Relaxed structures: MgSe0.75Te0.25/MgTe on Zn0.625Cd0.375Te(001)

Each layer is strained to the substrate's lattice, and an alloy is one quasirandom cell.

Bulk MgSe0.75Te0.25, strained in its (001) plane (16 Mg, 12 Se and 4 Te atoms), relaxed in r2SCAN+rVV10:
32
Lattice="8.8417 0 0 0 8.8417 0 0 0 11.5506" pbc="T T T"
Mg 0.133 4.413 0.627
Mg 4.285 4.419 0.629
Mg 0.026 0.008 0.741
Mg 4.392 8.837 0.744
Se 2.199 0.004 2.133
Se 6.641 0.043 2.117
Se 2.2 4.388 2.138
Te 6.638 4.41 2.114
Mg 2.199 2.186 3.531
Mg 2.123 6.622 3.456
Mg 6.747 6.763 3.589
Mg 6.625 2.122 3.699
Se 0.056 2.198 5.002
Se 4.352 2.19 5.004
Se 0.065 6.643 5.015
Te 4.38 6.624 5.033
Mg 0.136 0.008 6.402
Mg 0.132 4.413 6.402
Mg 4.282 0.105 6.52
Mg 4.303 4.284 6.532
Se 2.175 0.024 7.984
Te 6.659 0.028 7.953
Se 2.18 4.404 8.002
Te 6.669 4.409 7.976
Mg 2.184 2.198 9.404
Mg 2.2 6.659 9.365
Mg 6.655 2.212 9.636
Mg 6.63 6.652 9.594
Se 0.07 2.179 10.885
Se 4.352 2.178 10.86
Se 0.063 6.66 10.869
Se 4.347 6.658 10.855

A superlattice of the two layers (48 Mg, 18 Se and 30 Te atoms), relaxed in r2SCAN:
96
Lattice="8.8417 0 0 0 8.8417 0 0 0 37.406" pbc="T T T"
Mg 0.107 4.393 0.678
Mg 4.314 4.416 0.73
Mg 4.432 0.002 0.846
Mg 8.83 0.033 0.792
Se 2.186 0.027 2.179
Se 6.657 0.032 2.242
Se 2.186 4.392 2.195
Te 6.655 4.392 2.232
Mg 2.099 6.638 3.511
Mg 2.199 2.199 3.614
Mg 6.755 6.743 3.695
Mg 6.643 2.105 3.804
Se 0.07 2.192 5.099
Se 4.354 2.192 5.077
Se 0.074 6.648 5.107
Te 4.361 6.644 5.088
Mg 0.14 0.006 6.504
Mg 0.125 4.413 6.478
Mg 4.287 0.113 6.598
Mg 4.297 4.301 6.575
Te 6.656 0.017 8.041
Te 6.655 4.406 8.038
Se 2.188 0.018 8.064
Se 2.186 4.403 8.06
Mg 2.212 6.646 9.432
Mg 2.195 2.198 9.461
Mg 6.638 2.215 9.705
Mg 6.629 6.63 9.676
Se 0.073 2.19 10.932
Se 4.343 2.188 10.938
Se 0.075 6.655 10.93
Se 4.345 6.653 10.933
Mg 0.141 4.412 12.241
Mg 0.04 0.015 12.331
Mg 4.274 4.422 12.268
Mg 4.378 8.84 12.361
Se 6.648 0.027 13.686
Te 6.644 4.399 13.709
Se 2.191 0.021 13.771
Se 2.191 4.399 13.789
Mg 2.096 6.64 15.104
Mg 2.198 2.198 15.202
Mg 6.752 6.754 15.161
Mg 6.636 2.095 15.26
Se 0.011 2.185 16.631
Se 4.405 2.186 16.615
Se 0.018 6.656 16.643
Te 4.409 6.653 16.639
Mg 8.837 4.412 18.011
Mg 0.024 0.008 18.059
Mg 4.424 4.297 18.112
Mg 4.399 0.123 18.16
Te 2.18 4.399 19.738
Te 6.66 4.398 19.74
Te 2.181 0.02 19.796
Te 6.661 0.019 19.753
Mg 6.655 2.212 21.445
Mg 2.208 6.615 21.416
Mg 6.634 6.627 21.404
Mg 2.188 2.226 21.458
Te 4.425 2.213 23.102
Te 8.838 2.213 23.145
Te 4.424 6.627 23.088
Te 8.838 6.627 23.097
Mg 4.422 4.424 24.777
Mg 8.84 4.433 24.795
Mg 0 8.828 24.791
Mg 4.421 8.837 24.773
Te 2.215 4.423 26.459
Te 6.627 4.423 26.46
Te 2.215 8.838 26.459
Te 6.627 8.838 26.459
Mg 2.211 2.21 28.134
Mg 6.631 2.211 28.132
Mg 2.211 6.63 28.136
Mg 6.631 6.629 28.134
Te 4.423 2.215 29.807
Te 8.84 2.215 29.809
Te 4.423 6.625 29.806
Te 8.84 6.625 29.809
Mg 0.001 4.421 31.495
Mg 4.42 4.423 31.489
Mg 4.431 8.839 31.468
Mg 8.831 8.84 31.474
Te 2.214 8.835 33.119
Te 2.214 4.427 33.169
Te 6.627 4.427 33.168
Te 6.627 8.834 33.158
Mg 2.228 2.184 34.803
Mg 6.613 2.207 34.828
Mg 2.214 6.658 34.826
Mg 6.627 6.633 34.851
Te 0.011 2.177 36.446
Te 4.409 2.175 36.509
Te 0.011 6.666 36.504
Te 4.409 6.664 36.52
